Relaxed surfaces of GaS (P63/mmc)

Miller indices refer to the conventional cell with roughly a = 3.6 Å, c = 15.5 Å. A slab's termination, or an adsorbate's site, needn't be the most stable one. Unless it was free, the lattice is the bulk crystal's, which may come from another functional.

A (0001) slab (4 Ga and 4 S atoms), relaxed in r2SCAN:
8
Lattice="3.5581 0 0 -1.779 3.0814 0 0 0 26.125" pbc="T T F"
S 1.779 1.027 6.698
Ga 0 2.054 7.781
Ga 0 2.054 10.224
S 1.779 1.027 11.308
S 0 2.054 14.817
Ga 1.779 1.027 15.901
Ga 1.779 1.027 18.343
S 0 2.054 19.427

A (0001) slab with H added as an adsorbate (12 Ga, 1 H and 12 S atoms, net moment 1 μB), relaxed in r2SCAN with the first 12 atoms held:
25
Lattice="0 6.1628 0 -5.3371 3.0814 0 0 0 26.125" pbc="T T F"
S -1.779 1.027 5.448
S -3.558 4.109 5.448
S 0 4.109 5.448
Ga -3.558 2.054 6.531
Ga 0 2.054 6.531
Ga -1.779 5.136 6.531
Ga -3.558 2.054 8.974
Ga 0 2.054 8.974
Ga -1.779 5.136 8.974
S -1.779 1.027 10.058
S -3.558 4.109 10.058
S 0 4.109 10.058
S -3.555 2.075 13.528
S -1.757 5.123 13.528
S -5.291 5.159 13.555
Ga -1.758 1.036 14.565
Ga -3.528 4.128 14.643
Ga -5.302 7.202 14.642
Ga -2.443 6.807 16.825
Ga -3.536 4.056 17.077
Ga -0.034 4.15 17.076
S -0.042 2.028 18.153
S -1.826 5.086 18.248
S -3.625 8.199 18.249
H -4.709 5.497 19.263

A (0001) slab with H added as an adsorbate (12 Ga, 1 H and 12 S atoms, net moment 1 μB), relaxed in r2SCAN with the first 12 atoms held:
25
Lattice="0 6.1628 0 -5.3371 3.0814 0 0 0 26.125" pbc="T T F"
S -1.779 1.027 5.448
S -3.558 4.109 5.448
S 0 4.109 5.448
Ga -3.558 2.054 6.531
Ga 0 2.054 6.531
Ga -1.779 5.136 6.531
Ga -3.558 2.054 8.974
Ga 0 2.054 8.974
Ga -1.779 5.136 8.974
S -1.779 1.027 10.058
S -3.558 4.109 10.058
S 0 4.109 10.058
S -0.011 1.993 13.603
S -3.514 2.087 13.607
S -1.777 5.13 13.612
Ga -5.288 7.156 14.618
Ga -3.543 4.133 14.725
Ga -1.794 7.158 14.724
Ga -0.084 4.154 17.03
Ga -3.7 4.206 17.173
Ga -1.933 7.262 17.173
S -0.157 2.146 18.225
S -3.717 8.306 18.221
S -2.093 5.317 18.506
H -3.005 5.841 19.418

A (0001) slab with H added as an adsorbate (12 Ga, 1 H and 12 S atoms, net moment 1 μB), relaxed in r2SCAN with the first 12 atoms held:
25
Lattice="0 6.1628 0 -5.3371 3.0814 0 0 0 26.125" pbc="T T F"
S -1.779 1.027 5.448
S -3.558 4.109 5.448
S 0 4.109 5.448
Ga -3.558 2.054 6.531
Ga 0 2.054 6.531
Ga -1.779 5.136 6.531
Ga -3.558 2.054 8.974
Ga 0 2.054 8.974
Ga -1.779 5.136 8.974
S -1.779 1.027 10.058
S -3.558 4.109 10.058
S 0 4.109 10.058
S -3.582 2.07 13.598
S -0.024 2.069 13.599
S -1.804 5.15 13.598
Ga -1.804 1.042 14.681
Ga -3.582 4.124 14.684
Ga -0.024 4.124 14.681
Ga -3.582 4.123 17.127
Ga -0.025 4.123 17.124
Ga -1.804 7.204 17.124
S -0.025 2.069 18.209
S -1.803 5.15 18.21
S -3.583 8.231 18.21
H -3.612 4.143 20.512

A (0001) slab with H added as an adsorbate (12 Ga, 1 H and 12 S atoms, net moment 1 μB), relaxed in r2SCAN with the first 12 atoms held:
25
Lattice="0 6.1628 0 -5.3371 3.0814 0 0 0 26.125" pbc="T T F"
S -1.779 1.027 5.448
S -3.558 4.109 5.448
S 0 4.109 5.448
Ga -3.558 2.054 6.531
Ga 0 2.054 6.531
Ga -1.779 5.136 6.531
Ga -3.558 2.054 8.974
Ga 0 2.054 8.974
Ga -1.779 5.136 8.974
S -1.779 1.027 10.058
S -3.558 4.109 10.058
S 0 4.109 10.058
S -3.469 2.085 13.512
S -5.271 5.207 13.512
S -1.708 5.183 13.596
Ga -1.676 1.089 14.636
Ga -3.563 4.112 14.588
Ga -5.237 7.258 14.636
H -4.843 3.373 15.853
Ga -1.674 1.091 17.07
Ga -3.556 4.117 17.123
Ga -5.235 7.26 17.069
S -1.702 5.187 18.113
S -3.467 2.087 18.194
S -5.269 5.208 18.194

A (0001) slab (12 Ga and 12 S atoms), relaxed in r2SCAN with the first 12 atoms held:
24
Lattice="0 6.1628 0 -5.3371 3.0814 0 0 0 26.125" pbc="T T F"
S -1.779 1.027 5.448
S -3.558 4.109 5.448
S 0 4.109 5.448
Ga -3.558 2.054 6.531
Ga 0 2.054 6.531
Ga -1.779 5.136 6.531
Ga -3.558 2.054 8.974
Ga 0 2.054 8.974
Ga -1.779 5.136 8.974
S -1.779 1.027 10.058
S -3.558 4.109 10.058
S 0 4.109 10.058
S -3.62 2.09 13.573
S -0.062 2.09 13.573
S -1.841 5.171 13.574
Ga -1.841 1.063 14.657
Ga -3.62 4.144 14.657
Ga -0.061 4.144 14.657
Ga -1.84 1.062 17.099
Ga -3.619 4.144 17.099
Ga -0.061 4.143 17.099
S -3.619 2.089 18.183
S -0.061 2.089 18.183
S -1.84 5.171 18.183

A (0001) slab (8 Ga and 8 S atoms), relaxed in r2SCAN+rVV10 with the first 8 atoms held:
16
Lattice="3.5581 0 0 -1.779 3.0814 0 0 0 41.369" pbc="T T F"
S 0 2.054 14.588
Ga 1.779 1.027 15.657
Ga 1.779 1.027 18.094
S 0 2.054 19.164
S 1.779 1.027 22.205
Ga 0 2.054 23.275
Ga 0 2.054 25.712
S 1.779 1.027 26.781
S 1.779 1.027 6.763
Ga 0 2.054 7.846
Ga 0 2.054 10.282
S 1.779 1.027 11.365
S 0 2.054 30.004
Ga 1.779 1.027 31.087
Ga 1.779 1.027 33.523
S 0 2.054 34.606

A (0001) slab with CO added as an adsorbate (1 C, 12 Ga, 1 O and 12 S atoms), relaxed in r2SCAN with the first 12 atoms held:
26
Lattice="0 6.1628 0 -5.3371 3.0814 0 0 0 26.125" pbc="T T F"
S -1.779 1.027 5.448
S -3.558 4.109 5.448
S 0 4.109 5.448
Ga -3.558 2.054 6.531
Ga 0 2.054 6.531
Ga -1.779 5.136 6.531
Ga -3.558 2.054 8.974
Ga 0 2.054 8.974
Ga -1.779 5.136 8.974
S -1.779 1.027 10.058
S -3.558 4.109 10.058
S 0 4.109 10.058
S -0.009 2.054 13.552
S -1.789 5.135 13.552
S -3.568 8.217 13.552
Ga -3.568 4.108 14.636
Ga -0.009 4.108 14.635
Ga -1.789 7.19 14.635
Ga -3.568 4.106 17.079
Ga -0.008 4.109 17.077
Ga -1.792 7.191 17.077
S -0.011 2.054 18.16
S -1.788 5.136 18.16
S -3.568 8.216 18.165
C -3.578 4.967 21.516
O -3.571 6.067 21.76

A (0001) slab (4 Ga and 4 S atoms), relaxed in RPBE:
8
Lattice="3.5581 0 0 -1.779 3.0814 0 0 0 26.2052" pbc="T T F"
S 0 2.054 5.819
Ga 1.779 1.027 6.953
Ga 1.779 1.027 9.445
S 0 2.054 10.58
S 1.779 1.027 15.625
Ga 0 2.054 16.76
Ga 0 2.054 19.252
S 1.779 1.027 20.386

A (0001) slab with H added as an adsorbate (12 Ga, 1 H and 12 S atoms, net moment 0.8 μB), relaxed in RPBE with the first 18 atoms held:
25
Lattice="0 6.1628 0 -5.3371 3.0814 0 0 0 26.2052" pbc="T T F"
S -3.558 2.054 4.569
S 0 2.054 4.569
S -1.779 5.136 4.569
Ga -1.779 1.027 5.703
Ga -3.558 4.109 5.703
Ga 0 4.109 5.703
Ga -1.779 1.027 8.195
Ga -3.558 4.109 8.195
Ga 0 4.109 8.195
S -3.558 2.054 9.33
S 0 2.054 9.33
S -1.779 5.136 9.33
S -1.779 1.027 14.375
S -3.558 4.109 14.375
S 0 4.109 14.375
Ga -3.558 2.054 15.51
Ga 0 2.054 15.51
Ga -1.779 5.136 15.51
Ga -2.537 5.576 17.784
Ga -0.131 2.049 17.999
Ga -3.615 2.181 18
S -0.134 4.191 19.105
S -1.92 1.136 19.249
S -3.719 4.184 19.253
H -4.787 6.875 20.216

A (0001) slab with H added as an adsorbate (12 Ga, 1 H and 12 S atoms, net moment 1 μB), relaxed in RPBE with the first 18 atoms held:
25
Lattice="0 6.1628 0 -5.3371 3.0814 0 0 0 26.2052" pbc="T T F"
S -3.558 2.054 4.569
S 0 2.054 4.569
S -1.779 5.136 4.569
Ga -1.779 1.027 5.703
Ga -3.558 4.109 5.703
Ga 0 4.109 5.703
Ga -1.779 1.027 8.195
Ga -3.558 4.109 8.195
Ga 0 4.109 8.195
S -3.558 2.054 9.33
S 0 2.054 9.33
S -1.779 5.136 9.33
S -1.779 1.027 14.375
S -3.558 4.109 14.375
S 0 4.109 14.375
Ga -3.558 2.054 15.51
Ga 0 2.054 15.51
Ga -1.779 5.136 15.51
Ga -0.163 1.998 18.021
Ga -1.914 5.042 18.027
Ga -3.672 8.166 17.957
S -3.723 4.042 19.143
S -1.935 7.103 19.142
S -0.326 3.928 19.451
H -1.24 3.361 20.348

A (0001) slab with H added as an adsorbate (12 Ga, 1 H and 12 S atoms, net moment 1 μB), relaxed in RPBE with the first 18 atoms held:
25
Lattice="0 6.1628 0 -5.3371 3.0814 0 0 0 26.2052" pbc="T T F"
S -3.558 2.054 4.569
S 0 2.054 4.569
S -1.779 5.136 4.569
Ga -1.779 1.027 5.703
Ga -3.558 4.109 5.703
Ga 0 4.109 5.703
Ga -1.779 1.027 8.195
Ga -3.558 4.109 8.195
Ga 0 4.109 8.195
S -3.558 2.054 9.33
S 0 2.054 9.33
S -1.779 5.136 9.33
S -1.779 1.027 14.375
S -3.558 4.109 14.375
S 0 4.109 14.375
Ga -3.558 2.054 15.51
Ga 0 2.054 15.51
Ga -1.779 5.136 15.51
Ga -3.555 2.056 18.002
Ga -5.335 5.137 18.003
Ga -1.777 5.136 18.002
S -1.777 1.028 19.137
S -3.556 4.11 19.137
S -5.335 7.192 19.137
H -5.309 5.154 23.255

A (0001) slab with H added as an adsorbate (12 Ga, 1 H and 12 S atoms, net moment 0.3 μB), relaxed in RPBE with the first 18 atoms held:
25
Lattice="0 6.1628 0 -5.3371 3.0814 0 0 0 26.2052" pbc="T T F"
S -3.558 2.054 4.569
S 0 2.054 4.569
S -1.779 5.136 4.569
Ga -1.779 1.027 5.703
Ga -3.558 4.109 5.703
Ga 0 4.109 5.703
Ga -1.779 1.027 8.195
Ga -3.558 4.109 8.195
Ga 0 4.109 8.195
S -3.558 2.054 9.33
S 0 2.054 9.33
S -1.779 5.136 9.33
S -1.779 1.027 14.375
S -3.558 4.109 14.375
S 0 4.109 14.375
Ga -3.558 2.054 15.51
Ga 0 2.054 15.51
Ga -1.779 5.136 15.51
H -5.284 3.093 16.871
Ga -0.006 1.949 18.016
Ga -1.727 5.158 18.013
Ga -3.652 8.257 18.016
S -0.013 4.066 19.146
S -1.817 7.191 19.14
S -3.542 4.112 19.165

A (0001) slab (12 Ga and 12 S atoms), relaxed in RPBE with the first 18 atoms held:
24
Lattice="0 6.1628 0 -5.3371 3.0814 0 0 0 26.2052" pbc="T T F"
S -3.558 2.054 4.569
S 0 2.054 4.569
S -1.779 5.136 4.569
Ga -1.779 1.027 5.703
Ga -3.558 4.109 5.703
Ga 0 4.109 5.703
Ga -1.779 1.027 8.195
Ga -3.558 4.109 8.195
Ga 0 4.109 8.195
S -3.558 2.054 9.33
S 0 2.054 9.33
S -1.779 5.136 9.33
S -1.779 1.027 14.375
S -3.558 4.109 14.375
S 0 4.109 14.375
Ga -3.558 2.054 15.51
Ga 0 2.054 15.51
Ga -1.779 5.136 15.51
Ga -0.005 2.054 18.001
Ga -1.782 5.132 18
Ga -3.565 8.213 18.002
S -3.56 4.109 19.133
S -0.003 4.107 19.141
S -1.78 7.188 19.134
